Relaxed structures: Fm-3m Xe(111) on Fm-3m Mg2Sn(111)

4 cells of Xe(111) on 3 of Mg2Sn(111), with [1-10] along [1-21]; the film is strained by −4.7% and −4.7% in the plane and +2.6% along its normal. The learned potential PET-MAD placed the film on the substrate, for up to three pairs of terminations. DFT then relaxed up to 6 Å on each side of the interface, with the rest of the substrate held and the rest of the film rigid, and the same atoms of each slab alone.

The interface (Mg36Sn18Xe24), relaxed in r2SCAN+rVV10:
78
Lattice="0 8.2516 0 -7.1461 -4.1258 0 0 0 56" pbc="T T F"
Mg -4.762 -0.001 6.597
Mg -7.144 4.125 6.597
Mg -2.38 4.125 6.597
Sn -2.382 1.374 7.247
Sn -4.764 5.499 7.247
Sn 0 5.499 7.247
Mg -7.143 -1.377 8.336
Mg -4.761 2.749 8.336
Mg -2.379 6.875 8.336
Mg -7.143 1.374 10.22
Mg -2.379 1.374 10.22
Mg -4.761 5.5 10.22
Sn -2.382 -1.375 11.225
Sn -4.764 2.75 11.225
Sn 0 2.751 11.225
Mg -4.764 0 12.198
Mg 0 0 12.198
Mg -2.382 4.126 12.198
Mg -2.382 -1.375 14.143
Mg -4.764 2.75 14.143
Mg 0 2.751 14.143
Sn -4.764 0 15.115
Sn 0 0 15.115
Sn -2.382 4.126 15.115
Mg -4.764 -2.751 16.088
Mg -2.382 1.375 16.088
Mg 0 5.501 16.088
Mg -4.764 0 18.033
Mg 0 0 18.033
Mg -2.382 4.126 18.033
Sn -4.764 -2.751 19.005
Sn -2.382 1.375 19.005
Sn 0 5.501 19.005
Mg -2.382 -1.375 19.977
Mg -4.764 2.75 19.977
Mg 0 2.751 19.977
Mg -4.764 -2.751 21.922
Mg -2.382 1.375 21.922
Mg 0 5.501 21.922
Sn -2.382 -1.375 22.895
Sn -4.764 2.75 22.895
Sn 0 2.75 22.895
Mg -7.144 -4.125 23.922
Mg -4.762 0.001 23.919
Mg -2.38 4.126 23.919
Mg -7.134 -1.377 25.773
Mg -4.758 2.76 25.773
Mg -2.381 6.876 25.774
Sn -7.139 -4.121 26.893
Sn -4.761 -0.001 26.884
Sn -2.382 4.131 26.885
Mg -4.759 -2.748 27.526
Mg -7.142 1.377 27.473
Mg -2.379 1.378 27.473
Xe -4.664 -2.649 31.058
Xe -4.659 1.477 31.304
Xe -1.086 3.541 31.299
Xe -1.082 -0.583 31.351
Xe -6.952 -2.499 34.864
Xe -3.39 -0.441 34.912
Xe -6.974 1.615 34.929
Xe -3.407 3.688 34.851
Xe -5.701 -0.389 38.534
Xe -2.128 1.674 38.534
Xe -5.701 3.737 38.534
Xe -2.128 5.8 38.534
Xe -4.51 -2.452 42.159
Xe -0.937 -0.389 42.159
Xe -4.51 1.674 42.159
Xe -0.937 3.737 42.159
Xe -6.891 -2.457 45.781
Xe -3.318 -0.394 45.781
Xe -6.891 1.669 45.781
Xe -3.318 3.732 45.781
Xe -5.699 -0.39 49.403
Xe -2.126 1.673 49.403
Xe -5.699 3.736 49.403
Xe -2.126 5.799 49.403

The strained slab of Fm-3m Xe(111) alone (Xe24), relaxed in r2SCAN+rVV10:
24
Lattice="0 8.2516 0 -7.1461 -4.1258 0 0 0 32" pbc="T T F"
Xe -4.533 -2.454 6.92
Xe -0.963 -0.385 6.921
Xe -4.535 1.672 6.917
Xe -0.96 3.738 6.902
Xe -6.911 -2.461 10.573
Xe -3.338 -0.392 10.569
Xe -6.913 1.662 10.568
Xe -3.34 3.733 10.567
Xe -5.701 -0.389 14.23
Xe -2.128 1.674 14.23
Xe -5.701 3.737 14.23
Xe -2.128 5.8 14.23
Xe -4.51 -2.452 17.855
Xe -0.937 -0.389 17.855
Xe -4.51 1.674 17.855
Xe -0.937 3.737 17.855
Xe -6.891 -2.457 21.476
Xe -3.318 -0.394 21.476
Xe -6.891 1.669 21.476
Xe -3.318 3.732 21.476
Xe -5.699 -0.39 25.098
Xe -2.126 1.673 25.098
Xe -5.699 3.736 25.098
Xe -2.126 5.799 25.098
